Relaxed crystal structures

Y5ZnSe4 (I4/m), relaxed in r2SCAN:
{"group": "I4/m", "cell": {"a": 9.167, "c": 5.784}, "sites": [["Y", "2a", 0, 0, 0], ["Y", "8h", 0.2087, 0.4025, 0], ["Zn", "2b", 0, 0, 0.5], ["Se", "8h", 0.0963, 0.6964, 0]]}

YZnSn (P63/mmc), relaxed in PBEsol:
{"group": "P6_3/mmc", "cell": {"a": 4.443, "c": 15.61}, "sites": [["Y", "2a", 0, 0, 0], ["Y", "2b", 0, 0, 0.25], ["Zn", "4f", "1/3", "2/3", 0.1596], ["Sn", "4f", "1/3", "2/3", 0.6141]]}

Y5ZnSb4 (I4/m), relaxed in r2SCAN:
{"group": "I4/m", "cell": {"a": 9.749, "c": 6.161}, "sites": [["Y", "2a", 0, 0, 0], ["Y", "8h", 0.1981, 0.3983, 0], ["Zn", "2b", 0, 0, 0.5], ["Sb", "8h", 0.0995, 0.7006, 0]]}

Y3Zn2Al2Si4 (P63/mmc), relaxed in r2SCAN:
{"group": "P6_3/mmc", "cell": {"a": 4.132, "c": 29.274}, "sites": [["Y", "4e", 0, 0, 0.1145], ["Y", "2b", 0, 0, 0.25], ["Zn", "4f", "1/3", "2/3", 0.1878], ["Al", "4f", "1/3", "2/3", 0.5319], ["Si", "4f", "1/3", "2/3", 0.0548], ["Si", "4f", "1/3", "2/3", 0.6791]]}

Y3Zn2Al2Si4As (R3m), relaxed in r2SCAN:
{"group": "R3m", "cell": {"a": 4.114, "c": 50.647}, "sites": [["As", "3a", 0, 0, 0], ["Y", "3a", 0, 0, 0.3666], ["Y", "3a", 0, 0, 0.5004], ["Y", "3a", 0, 0, 0.6342], ["Zn", "3a", 0, 0, 0.0797], ["Zn", "3a", 0, 0, 0.2132], ["Al", "3a", 0, 0, 0.7832], ["Al", "3a", 0, 0, 0.9166], ["Si", "3a", 0, 0, 0.7339], ["Si", "3a", 0, 0, 0.1323], ["Si", "3a", 0, 0, 0.8673], ["Si", "3a", 0, 0, 0.2657]]}

Y3Zn2Al2Si4P (R3m), relaxed in r2SCAN:
{"group": "R3m", "cell": {"a": 4.096, "c": 50.345}, "sites": [["P", "3a", 0, 0, 0], ["Y", "3a", 0, 0, 0.3653], ["Y", "3a", 0, 0, 0.5004], ["Y", "3a", 0, 0, 0.6355], ["Zn", "3a", 0, 0, 0.0791], ["Zn", "3a", 0, 0, 0.2139], ["Al", "3a", 0, 0, 0.7827], ["Al", "3a", 0, 0, 0.9173], ["Si", "3a", 0, 0, 0.7332], ["Si", "3a", 0, 0, 0.132], ["Si", "3a", 0, 0, 0.8676], ["Si", "3a", 0, 0, 0.2664]]}

YZnGa (P63mc), relaxed in revTPSS:
{"group": "P6_3mc", "cell": {"a": 4.359, "c": 7.102}, "sites": [["Y", "2a", 0, 0, 0], ["Zn", "2b", "1/3", "2/3", 0.282], ["Ga", "2b", "1/3", "2/3", 0.721]]}

Y3Zn2Al2Ge4As (R3m), relaxed in r2SCAN:
{"group": "R3m", "cell": {"a": 4.149, "c": 51.055}, "sites": [["As", "3a", 0, 0, 0], ["Y", "3a", 0, 0, 0.3662], ["Y", "3a", 0, 0, 0.5005], ["Y", "3a", 0, 0, 0.6347], ["Zn", "3a", 0, 0, 0.0797], ["Zn", "3a", 0, 0, 0.2139], ["Al", "3a", 0, 0, 0.7825], ["Al", "3a", 0, 0, 0.9166], ["Ge", "3a", 0, 0, 0.733], ["Ge", "3a", 0, 0, 0.1326], ["Ge", "3a", 0, 0, 0.8669], ["Ge", "3a", 0, 0, 0.2665]]}

Y3Zn2Al2Ge4As (P2/m), relaxed in r2SCAN:
{"group": "P2/m", "cell": {"a": 7.194, "b": 4.146, "c": 17.174, "beta": 98.37}, "sites": [["As", "1a", 0, 0, 0], ["As", "1e", 0.5, 0.5, 0], ["Y", "1f", 0, 0.5, 0.5], ["Y", "1g", 0.5, 0, 0.5], ["Y", "2m", 0.3663, 0, 0.097], ["Y", "2n", 0.8679, 0.5, 0.0975], ["Ge", "2m", 0.7356, 0, 0.1997], ["Ge", "2n", 0.2372, 0.5, 0.2002], ["Zn", "2m", 0.0835, 0, 0.2427], ["Al", "2n", 0.5862, 0.5, 0.2468], ["Zn", "2m", 0.7835, 0, 0.3546], ["Al", "2n", 0.2812, 0.5, 0.3509], ["Ge", "2m", 0.1315, 0, 0.3988], ["Ge", "2n", 0.6306, 0.5, 0.3983]]}

Y3Zn2Al2Ge4As (R3m), relaxed in r2SCAN:
{"group": "R3m", "cell": {"a": 4.132, "c": 52.71}, "sites": [["As", "3a", 0, 0, 0], ["Y", "3a", 0, 0, 0.3644], ["Y", "3a", 0, 0, 0.5574], ["Y", "3a", 0, 0, 0.6361], ["Zn", "3a", 0, 0, 0.7834], ["Zn", "3a", 0, 0, 0.9292], ["Al", "3a", 0, 0, 0.082], ["Al", "3a", 0, 0, 0.1767], ["Ge", "3a", 0, 0, 0.732], ["Ge", "3a", 0, 0, 0.1301], ["Ge", "3a", 0, 0, 0.8603], ["Ge", "3a", 0, 0, 0.2643]]}
